Relaxed surfaces of Tl2SnCl6 (Fm-3m)

Miller indices refer to the conventional cell with roughly a = 9.9 Å. A slab's termination, or an adsorbate's site, needn't be the most stable one. Unless it was free, the lattice is the bulk crystal's, which may come from another functional.

A (111) slab (18 Cl, 3 Sn and 6 Tl atoms), relaxed in r2SCAN+rVV10 with the first 9 atoms held:
27
Lattice="6.9793 0 0 -3.4896 6.0442 0 0 0 28.6464" pbc="T T F"
Tl 0 0 12.899
Cl -1.724 3.034 12.915
Cl 1.724 3.034 12.915
Cl 0 6.02 12.915
Sn 0 4.029 14.323
Cl 0 2.039 15.731
Tl 3.49 2.015 15.748
Cl -1.724 5.025 15.731
Cl 1.724 5.025 15.731
Cl 0 2.02 7.212
Cl -1.74 5.034 7.212
Cl 1.74 5.034 7.212
Tl 3.49 2.015 7.552
Sn 0 0 8.543
Cl 1.708 0.986 10.021
Cl 5.271 0.986 10.021
Tl 0 4.029 10.017
Cl 3.49 4.072 10.021
Cl 1.782 1.029 18.625
Cl 5.198 1.029 18.625
Tl 0 4.029 18.629
Cl 3.49 3.987 18.625
Sn 3.49 2.015 20.104
Tl 0 0 21.094
Cl -1.74 3.025 21.434
Cl 1.74 3.025 21.434
Cl 0 6.039 21.434

A (331) slab (30 Cl, 5 Sn and 10 Tl atoms), relaxed in r2SCAN+rVV10 with the first 17 atoms held:
45
Lattice="6.9793 0 0 3.4896 15.211 0 0 0 26.8139" pbc="T T F"
Cl 3.49 3.231 11.702
Tl 6.979 3.202 11.709
Cl 5.255 10.813 11.729
Cl 8.703 10.813 11.729
Cl 1.765 6 12.821
Cl 5.214 6 12.821
Tl 3.49 13.61 12.841
Cl 6.979 13.581 12.848
Sn 6.979 11.208 13.407
Cl 1.724 1.206 13.993
Cl 5.255 1.206 13.993
Tl 3.49 8.806 13.973
Cl 6.979 8.835 13.966
Tl 3.49 4.003 15.105
Cl 6.979 3.975 15.112
Cl 5.255 11.604 15.085
Cl 8.703 11.604 15.085
Cl 5.283 14.813 7.227
Cl 8.675 14.813 7.227
Cl 6.979 2.365 8.364
Tl 3.49 2.227 8.593
Sn 3.49 15.182 8.786
Cl 1.737 5.198 9.476
Cl 5.242 5.198 9.476
Cl 3.49 12.847 9.477
Tl 6.979 13.141 9.554
Cl 1.701 0.391 10.57
Cl 5.278 0.391 10.57
Cl 3.49 7.998 10.615
Tl 6.979 7.803 10.872
Sn 3.49 5.619 11.09
Sn 6.979 1.586 15.724
Tl 6.979 14.613 15.942
Cl 1.788 6.815 16.244
Cl 5.191 6.815 16.244
Cl 3.49 14.419 16.199
Cl 1.752 2.008 17.338
Cl 5.227 2.008 17.338
Tl 6.979 9.275 17.26
Cl 3.49 9.569 17.337
Sn 3.49 7.234 18.028
Tl 6.979 4.978 18.221
Cl 3.49 4.84 18.45
Cl 5.283 7.603 19.587
Cl 8.675 7.603 19.587

A (110) slab (18 Cl, 3 Sn and 6 Tl atoms), relaxed in r2SCAN+rVV10 with the first 13 atoms held:
27
Lattice="6.9793 0 0 0 9.8702 0 0 0 24.8277" pbc="T T F"
Cl 1.724 0 10.648
Cl 5.255 0 10.648
Cl 1.765 4.935 10.69
Cl 5.214 4.935 10.69
Tl 0 2.468 12.414
Cl 3.49 2.497 12.414
Sn 3.49 4.935 12.414
Tl 0 7.403 12.414
Cl 3.49 7.373 12.414
Cl 1.765 4.935 14.138
Cl 5.214 4.935 14.138
Cl 1.724 0 14.179
Cl 5.255 0 14.179
Cl 1.791 0 7.221
Cl 5.188 0 7.221
Sn 0 0 8.829
Cl 0 2.429 8.971
Cl 0 7.441 8.971
Tl 3.49 2.199 9.123
Tl 3.49 7.671 9.123
Tl 3.49 2.199 15.705
Tl 3.49 7.671 15.705
Cl 0 2.429 15.857
Cl 0 7.441 15.857
Sn 0 0 15.998
Cl 1.791 0 17.606
Cl 5.188 0 17.606

A (211) slab (36 Cl, 6 Sn and 12 Tl atoms), relaxed in r2SCAN+rVV10 with the first 22 atoms held:
54
Lattice="6.9793 0 0 0 17.0957 0 0 0 28.5032" pbc="T T F"
Cl 1.724 4.291 12.249
Cl 5.255 4.291 12.249
Cl 1.765 12.805 12.225
Cl 5.214 12.805 12.225
Tl 0 1.425 13.244
Sn 0 5.699 13.244
Tl 0 9.972 13.244
Cl 3.49 9.989 13.22
Cl 3.49 1.408 13.268
Cl 1.724 7.106 14.24
Cl 5.255 7.106 14.24
Cl 1.765 15.688 14.264
Cl 5.214 15.688 14.264
Cl 0 4.291 15.235
Sn 3.49 0 15.259
Tl 3.49 4.274 15.259
Cl 0 12.805 15.283
Tl 3.49 12.822 15.259
Cl 1.765 1.408 16.254
Cl 5.214 1.408 16.254
Cl 1.724 9.989 16.278
Cl 5.255 9.989 16.278
Cl 0 1.417 7.135
Tl 3.49 1.109 7.59
Cl 1.734 15.664 8.174
Cl 5.246 15.664 8.174
Sn 0 0.025 9.106
Cl 3.49 12.846 9.252
Tl 0 12.9 9.565
Cl 1.742 1.378 10.158
Cl 5.237 1.378 10.158
Cl 1.741 9.988 10.248
Cl 5.238 9.988 10.248
Cl 0 15.71 11.137
Sn 3.49 11.375 11.18
Tl 3.49 15.671 11.225
Cl 0 7.162 11.298
Tl 3.49 7.166 11.557
Tl 0 15.629 16.946
Cl 3.49 15.632 17.205
Tl 0 7.124 17.279
Sn 0 11.42 17.323
Cl 3.49 7.085 17.367
Cl 1.747 4.321 18.345
Cl 5.232 4.321 18.345
Cl 1.749 12.806 18.255
Cl 5.231 12.806 18.255
Tl 3.49 9.894 18.938
Cl 0 9.949 19.251
Sn 3.49 5.674 19.397
Cl 1.756 7.13 20.329
Cl 5.223 7.13 20.329
Tl 0 4.59 20.913
Cl 3.49 4.282 21.368

A (311) slab (24 Cl, 4 Sn and 8 Tl atoms), relaxed in r2SCAN+rVV10 with the first 18 atoms held:
36
Lattice="6.9793 0 0 -3.4896 11.5738 0 0 0 27.7919" pbc="T T F"
Cl 3.49 10.534 11.638
Cl 1.724 4.753 11.673
Cl 5.255 4.753 11.673
Tl 0 10.522 11.664
Sn 0 6.313 12.408
Cl -1.724 7.873 13.143
Cl 1.724 7.873 13.143
Tl 0 2.104 13.152
Cl 3.49 2.092 13.178
Cl 0 5.273 14.614
Tl 3.49 5.261 14.64
Cl -1.724 11.066 14.649
Cl 1.724 11.066 14.649
Sn 3.49 1.052 15.384
Cl 1.765 2.612 16.119
Cl 5.214 2.612 16.119
Tl 0 8.417 16.128
Cl 3.49 8.405 16.154
Cl 0 1.004 7.19
Tl 3.49 0.787 7.681
Cl -1.756 9.965 8.713
Cl 1.756 9.965 8.713
Sn 3.49 11.557 9.382
Cl 1.743 1.509 10.161
Cl 5.237 1.509 10.161
Cl 0 7.406 10.233
Tl 3.49 7.439 10.517
Tl 3.49 11.5 17.275
Cl -1.747 5.856 17.631
Cl 1.747 5.856 17.631
Cl 0 11.533 17.558
Sn 3.49 7.382 18.41
Cl -1.756 8.974 19.079
Cl 1.756 8.974 19.079
Tl 0 6.578 20.111
Cl 3.49 6.361 20.602

A (100) slab (18 Cl, 3 Sn and 6 Tl atoms), relaxed in r2SCAN+rVV10 with the first 13 atoms held:
27
Lattice="6.9793 0 0 0 6.9793 0 0 0 29.2053" pbc="T T F"
Tl 3.49 0 12.135
Tl 0 3.49 12.135
Cl 3.49 3.49 12.106
Cl 0 0 12.164
Sn 0 0 14.603
Cl 1.724 1.724 14.603
Cl 5.255 1.724 14.603
Cl 1.724 5.255 14.603
Cl 5.255 5.255 14.603
Cl 0 0 17.041
Tl 3.49 0 17.07
Tl 0 3.49 17.07
Cl 3.49 3.49 17.099
Cl 3.49 3.49 7.223
Tl 3.49 0 7.761
Sn 3.49 3.49 9.646
Cl 1.772 1.748 9.695
Cl 5.208 1.748 9.695
Cl 1.772 5.231 9.695
Cl 5.208 5.231 9.695
Cl 1.772 1.748 19.511
Cl 5.208 1.748 19.511
Cl 1.772 5.231 19.511
Cl 5.208 5.231 19.511
Sn 3.49 3.49 19.56
Tl 3.49 0 21.445
Cl 3.49 3.49 21.982

A (211) slab (36 Cl, 6 Sn and 12 Tl atoms), relaxed in r2SCAN+rVV10 with the first 22 atoms held:
54
Lattice="6.9793 0 0 0 17.0957 0 0 0 28.4556" pbc="T T F"
Cl 1.724 4.291 12.225
Cl 5.255 4.291 12.225
Cl 1.765 12.805 12.201
Cl 5.214 12.805 12.201
Tl 0 1.425 13.22
Cl 3.49 1.408 13.244
Sn 0 5.699 13.22
Tl 0 9.972 13.22
Cl 3.49 9.989 13.197
Cl 1.724 7.106 14.216
Cl 5.255 7.106 14.216
Cl 1.765 15.688 14.24
Cl 5.214 15.688 14.24
Sn 3.49 0 15.235
Cl 0 4.291 15.211
Tl 3.49 4.274 15.235
Tl 3.49 12.822 15.235
Cl 0 12.805 15.259
Cl 1.765 1.408 16.231
Cl 5.214 1.408 16.231
Cl 1.724 9.989 16.254
Cl 5.255 9.989 16.254
Cl 0 1.561 7.236
Cl 1.727 15.682 8.218
Cl 5.253 15.682 8.218
Sn 0 0.029 9.082
Cl 3.49 12.823 9.199
Tl 0 3.827 9.463
Tl 0 13.1 9.469
Cl 1.705 1.434 10.222
Cl 5.274 1.434 10.222
Cl 1.751 9.967 10.248
Cl 5.229 9.967 10.248
Tl 3.49 15.74 10.957
Cl 0 7.089 11.212
Sn 3.49 11.4 11.151
Cl 0 15.759 11.174
Tl 3.49 7.378 11.534
Tl 0 15.417 16.921
Cl 3.49 15.705 17.244
Cl 3.49 7.035 17.282
Sn 0 11.395 17.305
Tl 0 7.054 17.498
Cl 1.785 4.264 18.233
Cl 5.195 4.264 18.233
Cl 1.739 12.827 18.207
Cl 5.24 12.827 18.207
Tl 3.49 1.872 18.993
Tl 3.49 9.695 18.987
Cl 0 9.971 19.257
Sn 3.49 5.669 19.373
Cl 1.763 7.112 20.238
Cl 5.216 7.112 20.238
Cl 3.49 4.138 21.22

A (111) slab (24 Cl, 4 Sn and 8 Tl atoms), relaxed in r2SCAN+rVV10 with the first 10 atoms held:
36
Lattice="6.9793 0 0 -3.4896 6.0442 0 0 0 34.345" pbc="T T F"
Sn 0 4.029 14.323
Cl 0 2.039 15.731
Tl 3.49 2.015 15.748
Cl -1.724 5.025 15.731
Cl 1.724 5.025 15.731
Cl 1.765 1.019 18.614
Cl 5.214 1.019 18.614
Tl 0 4.029 18.597
Cl 3.49 4.006 18.614
Sn 3.49 2.015 20.022
Cl 0 2.02 7.212
Cl -1.74 5.034 7.212
Cl 1.74 5.034 7.212
Tl 3.49 2.015 7.552
Sn 0 0 8.543
Cl 1.708 0.986 10.021
Cl 5.271 0.986 10.021
Tl 0 4.029 10.017
Cl 3.49 4.072 10.021
Tl 0 0 12.899
Cl -1.724 3.034 12.915
Cl 1.724 3.034 12.915
Cl 0 6.02 12.915
Tl 0 0 21.446
Cl 3.49 0.024 21.43
Cl 1.765 3.01 21.43
Cl 5.214 3.01 21.43
Cl 0 1.972 24.324
Tl 3.49 2.015 24.328
Cl -1.782 5.058 24.324
Cl 1.782 5.058 24.324
Sn 0 0 25.802
Tl 0 4.029 26.793
Cl 1.75 1.01 27.133
Cl 5.23 1.01 27.133
Cl 3.49 4.024 27.133
